Relaxed structures: I41md NbAs(101) on P63mc AlN(10-10)

3 cells of NbAs(101) on 4 of AlN(10-10), with [1-1-1] along [1-210]; the film is strained by +0.8% and −3.3% in the plane and +1.0% along its normal. The learned potential PET-MAD placed the film on the substrate, for up to three pairs of terminations. DFT then relaxed up to 6 Å on each side of the interface, with the rest of the substrate held and the rest of the film rigid, and the same atoms of each slab alone.

The interface (56 Al, 24 As, 56 N and 24 Nb atoms), relaxed in r2SCAN+rVV10:
160
Lattice="-6.2031 0 0 -3.1016 -9.9436 0 0 0 44.8" pbc="T T F"
N -6.205 -6.856 6.791
N -3.103 -6.856 6.791
N -6.205 -1.884 6.791
N -3.103 -1.884 6.791
Al -6.206 -5.106 6.987
Al -3.104 -5.106 6.987
Al -6.206 -0.134 6.987
Al -3.104 -0.134 6.987
N -7.757 -9.339 7.62
N -4.655 -9.339 7.62
Al -7.755 -7.439 7.557
Al -4.653 -7.439 7.557
N -4.655 -4.367 7.62
N -1.553 -4.367 7.62
Al -4.653 -2.468 7.557
Al -1.552 -2.468 7.557
N -7.755 -6.879 9.431
N -4.654 -6.879 9.431
N -4.654 -1.907 9.431
N -1.552 -1.907 9.431
Al -7.755 -4.994 9.466
Al -4.654 -4.994 9.466
Al -4.654 -0.023 9.466
Al -1.552 -0.023 9.466
N -6.205 -9.357 10.317
N -3.103 -9.357 10.317
Al -6.204 -7.454 10.313
Al -3.103 -7.454 10.313
N -6.205 -4.386 10.317
N -3.103 -4.386 10.317
Al -6.204 -2.482 10.313
Al -3.103 -2.482 10.313
N -6.203 -6.878 12.111
N -3.102 -6.878 12.111
Al -6.203 -4.98 12.111
Al -3.102 -4.98 12.111
N -6.203 -1.906 12.111
N -3.102 -1.906 12.111
Al -6.203 -0.008 12.111
Al -3.102 -0.008 12.111
N -7.754 -9.364 13.007
N -4.652 -9.364 13.007
Al -7.754 -7.466 13.007
Al -4.652 -7.466 13.007
N -4.652 -4.392 13.007
N -1.551 -4.392 13.007
Al -4.652 -2.494 13.007
Al -1.551 -2.494 13.007
N -7.754 -6.878 14.797
N -4.652 -6.878 14.797
Al -7.754 -4.98 14.797
Al -4.652 -4.98 14.797
N -4.652 -1.906 14.797
N -1.551 -1.906 14.797
Al -4.652 -0.008 14.797
Al -1.551 -0.008 14.797
N -6.203 -9.364 15.693
N -3.102 -9.364 15.693
Al -6.203 -7.466 15.693
Al -3.102 -7.466 15.693
N -6.203 -4.392 15.693
N -3.102 -4.392 15.693
Al -6.203 -2.494 15.693
Al -3.102 -2.494 15.693
N -6.203 -6.878 17.483
N -3.102 -6.878 17.483
Al -6.203 -4.98 17.483
Al -3.102 -4.98 17.483
N -6.203 -1.906 17.483
N -3.102 -1.906 17.483
Al -6.203 -0.008 17.483
Al -3.102 -0.008 17.483
N -7.754 -9.364 18.379
N -4.652 -9.364 18.379
Al -7.754 -7.466 18.379
Al -4.652 -7.466 18.379
N -4.652 -4.392 18.379
N -1.551 -4.392 18.379
Al -4.652 -2.494 18.379
Al -1.551 -2.494 18.379
N -4.651 -6.873 20.15
N -7.752 -6.881 20.168
Al -4.661 -4.972 20.166
Al -1.554 -4.98 20.164
N -4.652 -1.906 20.19
N -1.555 -1.9 20.165
Al -4.646 -0.006 20.195
Al -1.541 -0.007 20.189
Al -6.188 -7.485 21.037
Al -3.111 -7.488 21.035
N -3.105 -4.369 21.049
N -6.19 -9.378 21.097
N -3.093 -9.377 21.108
N -6.216 -4.377 21.063
Al -6.223 -2.48 21.067
Al -3.087 -2.474 21.08
N -3.148 -6.85 22.787
N -6.159 -6.841 22.796
Al -6.229 -4.989 22.844
Al -3.131 -4.989 22.809
N -6.263 -1.901 22.868
N -3.062 -1.893 22.916
Al -6.147 -9.923 22.952
Al -3.097 -9.909 22.978
Al -7.749 -7.364 23.607
N -4.682 -4.316 23.64
Al -4.674 -7.506 23.745
Al -4.676 -2.433 23.654
N -4.639 -9.343 23.839
N -7.683 -9.203 23.758
N -1.59 -4.524 23.766
Al -1.534 -2.591 23.903
As -4.49 -4.316 25.579
As -5.428 -1.078 25.734
As -3.202 -7.389 25.834
Nb -1.915 -5.029 25.828
Nb -7.246 -8.795 25.963
Nb -3.242 -2.104 26.256
Nb -4.262 -9.646 26.708
Nb -5.247 -6.42 26.876
Nb -6.366 -3.065 26.98
As -7.514 -6.932 27.889
As -2.394 -3.708 28.04
As -3.357 -0.285 28.017
As -4.382 -7.917 28.797
As -5.401 -4.607 28.825
As -6.475 -1.217 28.812
Nb -8.298 -8.986 29.388
Nb -3.139 -5.734 29.427
Nb -4.174 -2.376 29.407
Nb -5.165 -9.932 30.24
Nb -6.197 -6.643 30.212
Nb -7.214 -3.305 30.213
As -8.446 -7.248 31.343
As -3.277 -3.934 31.343
As -4.31 -0.619 31.343
As -5.298 -8.165 32.147
As -6.331 -4.85 32.147
As -1.162 -1.536 32.147
Nb -3.019 -9.29 32.752
Nb -4.053 -5.976 32.752
Nb -5.086 -2.661 32.752
Nb -7.111 -6.899 33.567
Nb -1.942 -3.584 33.567
Nb -2.976 -0.27 33.567
As -3.183 -7.519 34.657
As -4.217 -4.204 34.657
As -5.251 -0.89 34.657
As -6.242 -8.452 35.548
As -7.276 -5.137 35.548
As -2.107 -1.823 35.548
Nb -3.91 -9.552 36.132
Nb -4.944 -6.238 36.132
Nb -5.978 -2.923 36.132
Nb -8.163 -7.221 36.816
Nb -2.994 -3.907 36.816
Nb -4.028 -0.592 36.816
As -4.044 -7.736 38.099
As -5.078 -4.421 38.099
As -6.112 -1.106 38.099

The strained slab of I41md NbAs(101) alone (24 As and 24 Nb atoms), relaxed in r2SCAN+rVV10:
48
Lattice="-6.2031 0 0 -3.1016 -9.9436 0 0 0 25.6" pbc="T T F"
As -3.448 -7.595 6.516
As -4.482 -4.281 6.516
As -5.516 -0.966 6.516
Nb -7.413 -8.721 7.159
Nb -2.244 -5.406 7.159
Nb -3.277 -2.091 7.159
Nb -4.215 -9.647 7.901
Nb -5.248 -6.332 7.901
Nb -6.282 -3.018 7.901
As -7.511 -6.939 8.991
As -2.342 -3.624 8.991
As -3.375 -0.309 8.991
As -4.375 -7.871 9.823
As -5.409 -4.556 9.823
As -6.443 -1.242 9.823
Nb -8.296 -8.995 10.399
Nb -3.127 -5.681 10.399
Nb -4.16 -2.366 10.399
Nb -5.161 -9.923 11.215
Nb -6.195 -6.608 11.216
Nb -7.229 -3.294 11.216
As -8.446 -7.23 12.342
As -3.277 -3.916 12.342
As -4.311 -0.601 12.342
As -5.298 -8.147 13.146
As -6.332 -4.833 13.146
As -1.162 -1.518 13.146
Nb -3.019 -9.272 13.752
Nb -4.053 -5.958 13.752
Nb -5.087 -2.643 13.752
Nb -7.111 -6.881 14.566
Nb -1.942 -3.566 14.566
Nb -2.976 -0.252 14.566
As -3.183 -7.501 15.657
As -4.217 -4.186 15.657
As -5.251 -0.872 15.657
As -6.242 -8.434 16.547
As -7.276 -5.12 16.547
As -2.107 -1.805 16.547
Nb -3.91 -9.534 17.132
Nb -4.944 -6.22 17.132
Nb -5.978 -2.905 17.132
Nb -8.164 -7.203 17.815
Nb -2.994 -3.889 17.815
Nb -4.028 -0.574 17.815
As -4.044 -7.718 19.099
As -5.078 -4.403 19.099
As -6.112 -1.089 19.099

The interface (56 Al, 24 As, 56 N and 24 Nb atoms), relaxed in r2SCAN+rVV10:
160
Lattice="-6.2031 0 0 -3.1016 -9.9436 0 0 0 44.8" pbc="T T F"
N -6.205 -6.856 7.013
N -3.103 -6.856 7.013
N -6.205 -1.884 7.013
N -3.103 -1.884 7.013
Al -6.206 -5.106 7.209
Al -3.104 -5.106 7.209
Al -6.206 -0.134 7.209
Al -3.104 -0.134 7.209
N -7.757 -9.339 7.842
N -4.655 -9.339 7.842
Al -7.755 -7.439 7.779
Al -4.653 -7.439 7.779
N -4.655 -4.367 7.842
N -1.553 -4.367 7.842
Al -4.653 -2.468 7.779
Al -1.552 -2.468 7.779
N -7.755 -6.879 9.652
N -4.654 -6.879 9.652
Al -7.755 -4.994 9.688
Al -4.654 -4.994 9.688
N -4.654 -1.907 9.652
N -1.552 -1.907 9.652
Al -4.654 -0.023 9.688
Al -1.552 -0.023 9.688
N -6.205 -9.357 10.539
N -3.103 -9.357 10.539
Al -6.204 -7.454 10.535
Al -3.103 -7.454 10.535
N -6.205 -4.386 10.539
N -3.103 -4.386 10.539
Al -6.204 -2.482 10.535
Al -3.103 -2.482 10.535
N -6.203 -6.878 12.333
N -3.102 -6.878 12.333
Al -6.203 -4.98 12.333
Al -3.102 -4.98 12.333
N -6.203 -1.906 12.333
N -3.102 -1.906 12.333
Al -6.203 -0.008 12.333
Al -3.102 -0.008 12.333
N -7.754 -9.364 13.229
N -4.652 -9.364 13.229
Al -7.754 -7.466 13.229
Al -4.652 -7.466 13.229
N -4.652 -4.392 13.229
N -1.551 -4.392 13.229
Al -4.652 -2.494 13.229
Al -1.551 -2.494 13.229
N -7.754 -6.878 15.019
N -4.652 -6.878 15.019
Al -7.754 -4.98 15.019
Al -4.652 -4.98 15.019
N -4.652 -1.906 15.019
N -1.551 -1.906 15.019
Al -4.652 -0.008 15.019
Al -1.551 -0.008 15.019
N -6.203 -9.364 15.915
N -3.102 -9.364 15.915
Al -6.203 -7.466 15.915
Al -3.102 -7.466 15.915
N -6.203 -4.392 15.915
N -3.102 -4.392 15.915
Al -6.203 -2.494 15.915
Al -3.102 -2.494 15.915
N -6.203 -6.878 17.705
N -3.102 -6.878 17.705
Al -6.203 -4.98 17.705
Al -3.102 -4.98 17.705
N -6.203 -1.906 17.705
N -3.102 -1.906 17.705
Al -6.203 -0.008 17.705
Al -3.102 -0.008 17.705
N -7.754 -9.364 18.601
N -4.652 -9.364 18.601
Al -7.754 -7.466 18.601
Al -4.652 -7.466 18.601
N -4.652 -4.392 18.601
N -1.551 -4.392 18.601
Al -4.652 -2.494 18.601
Al -1.551 -2.494 18.601
N -7.765 -6.874 20.396
N -4.664 -6.878 20.4
Al -4.651 -4.98 20.396
Al -1.561 -4.973 20.396
N -4.642 -1.9 20.392
N -1.564 -1.905 20.386
Al -4.64 -0.001 20.401
Al -1.548 -0.007 20.393
Al -6.209 -2.498 21.241
N -6.18 -9.376 21.32
N -3.102 -9.353 21.266
Al -6.22 -7.481 21.285
Al -3.111 -7.466 21.288
N -6.2 -4.39 21.27
N -3.114 -4.381 21.311
Al -3.101 -2.483 21.307
N -6.214 -1.89 22.997
N -6.262 -6.86 23.075
N -3.13 -6.845 23.091
Al -6.267 -4.975 23.064
Al -3.053 -4.971 23.126
Al -6.138 -0.002 23.058
Al -6.218 -9.932 23.162
N -3.104 -1.892 23.156
N -7.754 -9.312 23.9
N -4.579 -9.27 23.941
Al -4.704 -7.386 23.902
N -1.534 -4.366 23.938
Al -1.52 -2.562 23.939
Al -4.698 -2.515 23.943
Al -7.802 -7.489 23.983
N -4.673 -4.439 23.972
As -4.947 -5.325 25.712
As -4.098 -9.062 25.831
As -6.009 -2.193 25.968
As -8.114 -6.552 26.413
As -3.002 -3.115 26.596
As -7.086 -9.759 26.677
Nb -5.824 -7.584 27.126
Nb -6.884 -4.306 27.144
Nb -1.742 -1.032 27.295
Nb -3.693 -5.214 27.928
Nb -2.689 -8.507 27.986
Nb -4.755 -1.854 28.12
As -4.95 -9.106 29.122
As -5.957 -5.806 29.082
As -6.998 -2.549 29.152
As -2.839 -6.741 29.922
As -3.854 -3.444 29.954
As -4.904 -0.085 29.978
Nb -6.758 -7.847 30.517
Nb -1.578 -4.578 30.517
Nb -2.61 -1.235 30.526
Nb -3.624 -8.791 31.342
Nb -4.658 -5.477 31.342
Nb -5.692 -2.163 31.342
As -5.87 -9.413 32.469
As -6.904 -6.099 32.469
As -1.735 -2.784 32.469
As -3.833 -7.041 33.279
As -4.867 -3.727 33.279
As -5.9 -0.412 33.279
Nb -7.733 -8.162 33.797
Nb -2.564 -4.847 33.797
Nb -3.598 -1.532 33.797
Nb -4.568 -9.075 34.736
Nb -5.602 -5.76 34.736
Nb -6.635 -2.446 34.736
As -6.891 -9.716 35.656
As -7.925 -6.401 35.656
As -2.756 -3.087 35.656
As -4.734 -7.311 36.809
As -5.768 -3.996 36.809
As -0.599 -0.682 36.809
Nb -8.505 -8.399 37.165
Nb -3.336 -5.084 37.165
Nb -4.37 -1.77 37.165
Nb -5.852 -9.458 37.865
Nb -6.886 -6.143 37.865
Nb -1.717 -2.829 37.865

The strained slab of I41md NbAs(101) alone (24 As and 24 Nb atoms), relaxed in r2SCAN+rVV10:
48
Lattice="-6.2031 0 0 -3.1016 -9.9436 0 0 0 25.6" pbc="T T F"
As -3.938 -8.782 6.779
As -4.972 -5.467 6.779
As -6.005 -2.153 6.78
As -7.116 -9.756 7.537
As -8.15 -6.441 7.537
As -2.981 -3.127 7.537
Nb -5.821 -7.559 8.144
Nb -6.855 -4.244 8.144
Nb -1.686 -0.93 8.144
Nb -2.699 -8.489 8.966
Nb -3.733 -5.174 8.966
Nb -4.767 -1.859 8.966
As -4.961 -9.111 10.091
As -5.994 -5.797 10.091
As -0.825 -2.482 10.091
As -2.854 -6.721 10.936
As -3.887 -3.406 10.936
As -4.921 -0.091 10.936
Nb -6.775 -7.845 11.521
Nb -1.606 -4.53 11.521
Nb -2.64 -1.215 11.521
Nb -3.636 -8.768 12.334
Nb -4.67 -5.454 12.334
Nb -5.703 -2.139 12.334
As -5.882 -9.39 13.46
As -6.916 -6.076 13.46
As -1.747 -2.761 13.46
As -3.845 -7.018 14.271
As -4.878 -3.704 14.271
As -5.912 -0.389 14.271
Nb -7.745 -8.138 14.789
Nb -2.576 -4.824 14.789
Nb -3.61 -1.509 14.789
Nb -4.58 -9.051 15.728
Nb -5.613 -5.737 15.728
Nb -6.647 -2.422 15.728
As -6.903 -9.692 16.647
As -7.937 -6.378 16.647
As -2.767 -3.063 16.647
As -4.746 -7.288 17.801
As -5.78 -3.973 17.801
As -0.611 -0.659 17.801
Nb -8.517 -8.376 18.157
Nb -3.348 -5.061 18.157
Nb -4.381 -1.746 18.157
Nb -5.864 -9.434 18.857
Nb -6.898 -6.12 18.857
Nb -1.729 -2.805 18.857
